Relaxed structures from a DFT study of SiCl3N(CH3)2 adsorbed on Si-terminated C49-TiSi2(021) (axes a < c < b)

They can include metastable forms and reference structures, such as a clean host or a free molecule. Learned potentials proposed many of the starting structures, and made any amorphous part.

A slab (C2Cl3H6NSi61Ti30), relaxed in rev-vdW-DF2 with the first 50 atoms held:
103
Lattice="11.7086 0 0 -1.6479 11.592 0 0 0 27.5" pbc="T T F"
Si 1.822 2.099 6
Si 10.859 4.418 6
Si 8.188 6.736 6
Si 5.517 9.055 6
Si 2.845 11.373 6
Si 8.806 2.053 6.371
Si 6.135 4.371 6.371
Si 3.464 6.689 6.371
Si 0.793 9.008 6.371
Si 9.83 11.326 6.371
Ti 7.108 0.096 7.026
Ti 4.437 2.414 7.026
Ti 1.766 4.732 7.026
Ti -0.906 7.051 7.026
Ti 8.132 9.369 7.026
Ti 11.299 2.226 7.299
Ti 8.627 4.544 7.299
Ti 5.956 6.863 7.299
Ti 3.285 9.181 7.299
Ti 0.614 11.499 7.299
Si 9.6 0.269 7.954
Si 6.929 2.587 7.954
Si 4.258 4.906 7.954
Si 1.586 7.224 7.954
Si -1.085 9.543 7.954
Si 4.876 0.222 8.325
Si 2.205 2.541 8.325
Si -0.466 4.859 8.325
Si 8.571 7.177 8.325
Si 5.9 9.496 8.325
Si 0.732 0.844 9.162
Si 9.77 3.162 9.162
Si 7.098 5.481 9.162
Si 4.427 7.799 9.162
Si 1.756 10.117 9.162
Si 7.717 0.797 9.533
Si 5.045 3.115 9.533
Si 2.374 5.434 9.533
Si -0.297 7.752 9.533
Si 8.74 10.07 9.533
Ti 3.347 1.158 10.188
Ti 0.676 3.477 10.188
Ti 9.713 5.795 10.188
Ti 7.042 8.114 10.188
Ti 4.371 10.432 10.188
Ti 10.209 0.97 10.46
Ti 7.538 3.289 10.46
Ti 4.866 5.607 10.46
Ti 2.195 7.926 10.46
Ti -0.476 10.244 10.46
Si 5.844 1.339 11.139
Si 3.175 3.656 11.139
Si 0.503 5.973 11.134
Si 9.539 8.292 11.134
Si 6.866 10.612 11.134
Si 1.149 1.324 11.515
Si 10.184 3.641 11.515
Si 7.51 5.956 11.515
Si 4.843 8.276 11.516
Si 2.172 10.597 11.515
Si 8.712 1.945 12.326
Si 6.043 4.264 12.324
Si 3.371 6.58 12.327
Si 0.701 8.902 12.326
Si 9.738 11.221 12.326
Si 3.926 1.825 12.817
Si 1.254 4.143 12.816
Si 10.293 6.457 12.808
Si 7.615 8.782 12.808
Si 4.949 11.098 12.817
Ti 11.252 2.17 13.335
Ti 8.575 4.488 13.338
Ti 5.908 6.802 13.339
Ti 3.236 9.127 13.336
Ti 0.564 11.443 13.332
Ti 6.458 2.059 13.623
Ti 3.802 4.364 13.623
Ti 1.117 6.684 13.612
Ti 10.154 9.002 13.612
Ti 7.484 11.32 13.612
Si 8.49 7.085 14.348
Si 4.789 0.121 14.36
Si 2.117 2.44 14.36
Si -0.549 4.762 14.367
Si 5.816 9.4 14.368
Si 8.895 2.143 14.639
Si 3.541 6.788 14.64
Si 0.871 9.102 14.642
Si 9.912 11.417 14.642
Si 6.218 4.463 14.675
H 8.609 5.423 16.797
H 6.764 6.964 16.805
H 8.392 3.736 17.33
N 6.631 4.928 17.335
H 5.145 6.448 17.346
C 8.088 4.774 17.518
C 6.222 6.333 17.527
Cl 6.263 1.875 17.604
Cl 3.694 4.022 17.618
Si 5.645 3.742 18.137
H 8.396 5.065 18.539
H 6.459 6.683 18.548
Cl 5.812 3.922 20.178

A slab (C2Cl3H6NSi61Ti30), relaxed in rev-vdW-DF2 with the first 50 atoms held:
103
Lattice="11.7086 0 0 -1.6479 11.592 0 0 0 27.5" pbc="T T F"
Si 1.822 2.099 6
Si 10.859 4.418 6
Si 8.188 6.736 6
Si 5.517 9.055 6
Si 2.845 11.373 6
Si 8.806 2.053 6.371
Si 6.135 4.371 6.371
Si 3.464 6.689 6.371
Si 0.793 9.008 6.371
Si 9.83 11.326 6.371
Ti 7.108 0.096 7.026
Ti 4.437 2.414 7.026
Ti 1.766 4.732 7.026
Ti -0.906 7.051 7.026
Ti 8.132 9.369 7.026
Ti 11.299 2.226 7.299
Ti 8.627 4.544 7.299
Ti 5.956 6.863 7.299
Ti 3.285 9.181 7.299
Ti 0.614 11.499 7.299
Si 9.6 0.269 7.954
Si 6.929 2.587 7.954
Si 4.258 4.906 7.954
Si 1.586 7.224 7.954
Si -1.085 9.543 7.954
Si 4.876 0.222 8.325
Si 2.205 2.541 8.325
Si -0.466 4.859 8.325
Si 8.571 7.177 8.325
Si 5.9 9.496 8.325
Si 0.732 0.844 9.162
Si 9.77 3.162 9.162
Si 7.098 5.481 9.162
Si 4.427 7.799 9.162
Si 1.756 10.117 9.162
Si 7.717 0.797 9.533
Si 5.045 3.115 9.533
Si 2.374 5.434 9.533
Si -0.297 7.752 9.533
Si 8.74 10.07 9.533
Ti 3.347 1.158 10.188
Ti 0.676 3.477 10.188
Ti 9.713 5.795 10.188
Ti 7.042 8.114 10.188
Ti 4.371 10.432 10.188
Ti 10.209 0.97 10.46
Ti 7.538 3.289 10.46
Ti 4.866 5.607 10.46
Ti 2.195 7.926 10.46
Ti -0.476 10.244 10.46
Si 5.843 1.337 11.135
Si 3.172 3.657 11.133
Si 0.503 5.974 11.133
Si 9.539 8.292 11.134
Si 6.867 10.61 11.136
Si 1.148 1.322 11.515
Si 10.185 3.641 11.515
Si 7.512 5.961 11.518
Si 4.842 8.277 11.519
Si 2.173 10.595 11.518
Si 8.714 1.946 12.327
Si 6.042 4.264 12.325
Si 3.373 6.585 12.32
Si 0.7 8.901 12.325
Si 9.738 11.22 12.327
Si 3.924 1.825 12.811
Si 1.253 4.142 12.812
Si 10.292 6.46 12.811
Si 7.62 8.775 12.813
Si 4.944 11.097 12.813
Ti 11.25 2.17 13.336
Ti 8.579 4.489 13.338
Ti 5.898 6.807 13.346
Ti 3.238 9.116 13.346
Ti 0.566 11.444 13.338
Ti 6.459 2.047 13.613
Ti 3.786 4.373 13.606
Ti 1.125 6.682 13.606
Ti 10.155 9.001 13.613
Ti 7.482 11.319 13.615
Si 4.787 0.134 14.365
Si 2.123 2.446 14.364
Si -0.549 4.764 14.364
Si 8.496 7.076 14.365
Si 5.82 9.404 14.36
Si 8.887 2.143 14.643
Si 6.218 4.461 14.64
Si 0.87 9.102 14.64
Si 9.909 11.419 14.643
Si 3.525 6.759 14.666
H 3.149 4.485 16.803
H 1.322 6.08 16.805
H 4.747 4.942 17.45
N 3.292 6.491 17.429
H 1.561 7.724 17.455
C 3.665 5.075 17.58
C 1.839 6.67 17.582
Cl 6.248 7.333 17.616
Cl 3.725 9.534 17.619
Si 4.316 7.663 18.182
H 3.367 4.686 18.57
H 1.495 6.32 18.573
Cl 4.216 7.546 20.232

A slab (C2Cl3H6NSi61Ti30), relaxed in rev-vdW-DF2 with the first 50 atoms held:
103
Lattice="11.7086 0 0 -1.6479 11.592 0 0 0 27.5" pbc="T T F"
Si 1.822 2.099 6
Si 10.859 4.418 6
Si 8.188 6.736 6
Si 5.517 9.055 6
Si 2.845 11.373 6
Si 8.806 2.053 6.371
Si 6.135 4.371 6.371
Si 3.464 6.689 6.371
Si 0.793 9.008 6.371
Si 9.83 11.326 6.371
Ti 7.108 0.096 7.026
Ti 4.437 2.414 7.026
Ti 1.766 4.732 7.026
Ti -0.906 7.051 7.026
Ti 8.132 9.369 7.026
Ti 11.299 2.226 7.299
Ti 8.627 4.544 7.299
Ti 5.956 6.863 7.299
Ti 3.285 9.181 7.299
Ti 0.614 11.499 7.299
Si 9.6 0.269 7.954
Si 6.929 2.587 7.954
Si 4.258 4.906 7.954
Si 1.586 7.224 7.954
Si -1.085 9.543 7.954
Si 4.876 0.222 8.325
Si 2.205 2.541 8.325
Si -0.466 4.859 8.325
Si 8.571 7.177 8.325
Si 5.9 9.496 8.325
Si 0.732 0.844 9.162
Si 9.77 3.162 9.162
Si 7.098 5.481 9.162
Si 4.427 7.799 9.162
Si 1.756 10.117 9.162
Si 7.717 0.797 9.533
Si 5.045 3.115 9.533
Si 2.374 5.434 9.533
Si -0.297 7.752 9.533
Si 8.74 10.07 9.533
Ti 3.347 1.158 10.188
Ti 0.676 3.477 10.188
Ti 9.713 5.795 10.188
Ti 7.042 8.114 10.188
Ti 4.371 10.432 10.188
Ti 10.209 0.97 10.46
Ti 7.538 3.289 10.46
Ti 4.866 5.607 10.46
Ti 2.195 7.926 10.46
Ti -0.476 10.244 10.46
Si 5.846 1.337 11.139
Si 3.174 3.655 11.134
Si 0.501 5.974 11.134
Si 9.537 8.293 11.134
Si 6.867 10.613 11.139
Si 1.146 1.322 11.516
Si 10.182 3.637 11.515
Si 7.514 5.958 11.516
Si 4.844 8.278 11.515
Si 2.172 10.597 11.515
Si 8.714 1.946 12.324
Si 6.043 4.262 12.326
Si 3.372 6.584 12.326
Si 0.701 8.902 12.326
Si 9.735 11.219 12.326
Si 3.925 1.825 12.817
Si 1.256 4.138 12.808
Si 10.287 6.463 12.808
Si 7.62 8.78 12.817
Si 4.949 11.099 12.817
Ti 11.246 2.17 13.338
Ti 8.579 4.484 13.338
Ti 5.908 6.808 13.336
Ti 3.236 9.124 13.332
Ti 0.567 11.444 13.336
Ti 6.473 2.046 13.623
Ti 3.788 4.366 13.612
Ti 1.117 6.684 13.612
Ti 10.155 9.002 13.612
Ti 7.481 11.333 13.623
Si -0.547 4.766 14.347
Si 4.788 0.121 14.359
Si 2.122 2.444 14.367
Si 8.487 7.081 14.367
Si 5.812 9.394 14.359
Si 6.212 4.47 14.639
Si 3.542 6.783 14.642
Si 0.875 9.098 14.642
Si 9.917 11.416 14.639
Si 8.888 2.146 14.676
H -0.428 3.073 16.794
H 9.46 4.646 16.795
H 11.034 1.392 17.332
N 9.294 2.613 17.327
H 7.833 4.157 17.335
C 10.747 2.435 17.516
C 8.907 4.025 17.518
Cl 6.341 1.755 17.607
Cl 7.227 11.159 17.607
Si 8.286 1.446 18.131
H 11.057 2.724 18.537
H 9.148 4.372 18.538
Cl 8.448 1.633 20.172

A slab (C2Cl3H6NSi61Ti30), relaxed in rev-vdW-DF2 with the first 50 atoms held:
103
Lattice="11.7086 0 0 -1.6479 11.592 0 0 0 27.5" pbc="T T F"
Si 1.822 2.099 6
Si 10.859 4.418 6
Si 8.188 6.736 6
Si 5.517 9.055 6
Si 2.845 11.373 6
Si 8.806 2.053 6.371
Si 6.135 4.371 6.371
Si 3.464 6.689 6.371
Si 0.793 9.008 6.371
Si 9.83 11.326 6.371
Ti 7.108 0.096 7.026
Ti 4.437 2.414 7.026
Ti 1.766 4.732 7.026
Ti -0.906 7.051 7.026
Ti 8.132 9.369 7.026
Ti 11.299 2.226 7.299
Ti 8.627 4.544 7.299
Ti 5.956 6.863 7.299
Ti 3.285 9.181 7.299
Ti 0.614 11.499 7.299
Si 9.6 0.269 7.954
Si 6.929 2.587 7.954
Si 4.258 4.906 7.954
Si 1.586 7.224 7.954
Si -1.085 9.543 7.954
Si 4.876 0.222 8.325
Si 2.205 2.541 8.325
Si -0.466 4.859 8.325
Si 8.571 7.177 8.325
Si 5.9 9.496 8.325
Si 0.732 0.844 9.162
Si 9.77 3.162 9.162
Si 7.098 5.481 9.162
Si 4.427 7.799 9.162
Si 1.756 10.117 9.162
Si 7.717 0.797 9.533
Si 5.045 3.115 9.533
Si 2.374 5.434 9.533
Si -0.297 7.752 9.533
Si 8.74 10.07 9.533
Ti 3.347 1.158 10.188
Ti 0.676 3.477 10.188
Ti 9.713 5.795 10.188
Ti 7.042 8.114 10.188
Ti 4.371 10.432 10.188
Ti 10.209 0.97 10.46
Ti 7.538 3.289 10.46
Ti 4.866 5.607 10.46
Ti 2.195 7.926 10.46
Ti -0.476 10.244 10.46
Si 5.843 1.337 11.136
Si 3.173 3.658 11.138
Si 0.504 5.973 11.134
Si 9.537 8.292 11.134
Si 6.867 10.61 11.136
Si 1.148 1.323 11.515
Si 10.186 3.641 11.515
Si 7.512 5.96 11.517
Si 4.841 8.275 11.518
Si 2.172 10.595 11.517
Si 8.716 1.946 12.327
Si 6.042 4.262 12.319
Si 3.373 6.583 12.324
Si 0.698 8.9 12.321
Si 9.737 11.221 12.327
Si 3.924 1.825 12.82
Si 1.254 4.143 12.817
Si 10.294 6.46 12.81
Si 7.616 8.774 12.815
Si 4.946 11.094 12.813
Ti 11.25 2.171 13.336
Ti 8.58 4.489 13.337
Ti 5.9 6.803 13.344
Ti 3.234 9.119 13.341
Ti 0.564 11.446 13.336
Ti 6.462 2.046 13.613
Ti 3.79 4.376 13.619
Ti 1.127 6.686 13.61
Ti 10.151 9.002 13.609
Ti 7.482 11.318 13.615
Si 4.794 0.125 14.368
Si 2.121 2.447 14.37
Si -0.547 4.77 14.37
Si 8.496 7.074 14.362
Si 5.815 9.399 14.366
Si 8.889 2.143 14.643
Si 6.223 4.454 14.631
Si 0.861 9.111 14.631
Si 9.908 11.42 14.643
Si 3.529 6.772 14.672
H 2.92 9.158 16.835
H 1.324 7.351 16.929
H 1.821 5.724 17.447
N 3.365 7.184 17.423
H 4.596 8.916 17.379
Cl 6.413 6.73 17.574
C 1.958 6.796 17.638
C 3.552 8.639 17.573
Cl 4.188 4.229 17.737
Si 4.548 6.183 18.197
H 3.263 8.98 18.584
H 1.626 7.033 18.664
Cl 4.47 6.392 20.241
